Relaxed crystal structures

PtPb3Bi (P42/mnm), relaxed in r2SCAN+rVV10:
{"group": "P4_2/mnm", "cell": {"a": 11.439, "c": 4.133}, "sites": [["Pt", "4f", 0.0867, 0.0867, 0], ["Pb", "4f", 0.3971, 0.3971, 0], ["Pb", "8i", 0.0035, 0.3302, 0], ["Bi", "4g", 0.2949, 0.7051, 0]]}

Tl3PbBi (I4mm), relaxed in r2SCAN+rVV10:
{"group": "I4mm", "cell": {"a": 3.432, "c": 25.635}, "sites": [["Bi", "2a", 0, 0, 0], ["Pb", "2a", 0, 0, 0.2031], ["Tl", "2a", 0, 0, 0.4014], ["Tl", "2a", 0, 0, 0.6012], ["Tl", "2a", 0, 0, 0.7988]]}

HgTl3Bi (I4mm), relaxed in r2SCAN+rVV10:
{"group": "I4mm", "cell": {"a": 3.445, "c": 24.448}, "sites": [["Bi", "2a", 0, 0, 0], ["Hg", "2a", 0, 0, 0.2014], ["Tl", "2a", 0, 0, 0.3985], ["Tl", "2a", 0, 0, 0.606], ["Tl", "2a", 0, 0, 0.791]]}

Hg3PbBi (I4mm), relaxed in r2SCAN+rVV10:
{"group": "I4mm", "cell": {"a": 3.44, "c": 22.238}, "sites": [["Bi", "2a", 0, 0, 0], ["Pb", "2a", 0, 0, 0.2025], ["Hg", "2a", 0, 0, 0.3933], ["Hg", "2a", 0, 0, 0.6036], ["Hg", "2a", 0, 0, 0.8043]]}

HgTl3Bi (R3m), relaxed in r2SCAN+rVV10:
{"group": "R3m", "cell": {"a": 3.478, "c": 41.554}, "sites": [["Bi", "3a", 0, 0, 0], ["Hg", "3a", 0, 0, 0.7998], ["Tl", "3a", 0, 0, 0.4026], ["Tl", "3a", 0, 0, 0.1956], ["Tl", "3a", 0, 0, 0.5991]]}

LiTl3Bi (I4mm), relaxed in r2SCAN+rVV10:
{"group": "I4mm", "cell": {"a": 3.566, "c": 20.905}, "sites": [["Bi", "2a", 0, 0, 0], ["Li", "2a", 0, 0, 0.1902], ["Tl", "2a", 0, 0, 0.3815], ["Tl", "2a", 0, 0, 0.6049], ["Tl", "2a", 0, 0, 0.7691]]}

HgTl3Bi (Imm2), relaxed in r2SCAN+rVV10:
{"group": "Imm2", "cell": {"a": 3.551, "b": 4.429, "c": 18.512}, "sites": [["Bi", "2a", 0, 0, 0], ["Hg", "2a", 0, 0, 0.2017], ["Tl", "2a", 0, 0, 0.3999], ["Tl", "2a", 0, 0, 0.6024], ["Tl", "2a", 0, 0, 0.7922]]}

CdTl3Bi (I4mm), relaxed in r2SCAN+rVV10:
{"group": "I4mm", "cell": {"a": 3.379, "c": 25.073}, "sites": [["Bi", "2a", 0, 0, 0], ["Cd", "2a", 0, 0, 0.2008], ["Tl", "2a", 0, 0, 0.3979], ["Tl", "2a", 0, 0, 0.607], ["Tl", "2a", 0, 0, 0.7885]]}

HgTl3Bi (R3m), relaxed in r2SCAN+rVV10:
{"group": "R3m", "cell": {"a": 5.417, "c": 17.262}, "sites": [["Bi", "3a", 0, 0, 0], ["Hg", "3a", 0, 0, 0.8045], ["Tl", "3a", 0, 0, 0.4083], ["Tl", "3a", 0, 0, 0.1982], ["Tl", "3a", 0, 0, 0.6103]]}

HgTl3Bi (Cmmm), relaxed in r2SCAN+rVV10:
{"group": "Cmmm", "cell": {"a": 5.143, "b": 22.165, "c": 5.098}, "sites": [["Hg", "2a", 0, 0, 0], ["Hg", "2c", 0.5, 0, 0.5], ["Tl", "4i", 0, 0.4099, 0], ["Tl", "4j", 0, 0.0956, 0.5], ["Bi", "4i", 0, 0.202, 0], ["Tl", "4j", 0, 0.3039, 0.5]]}
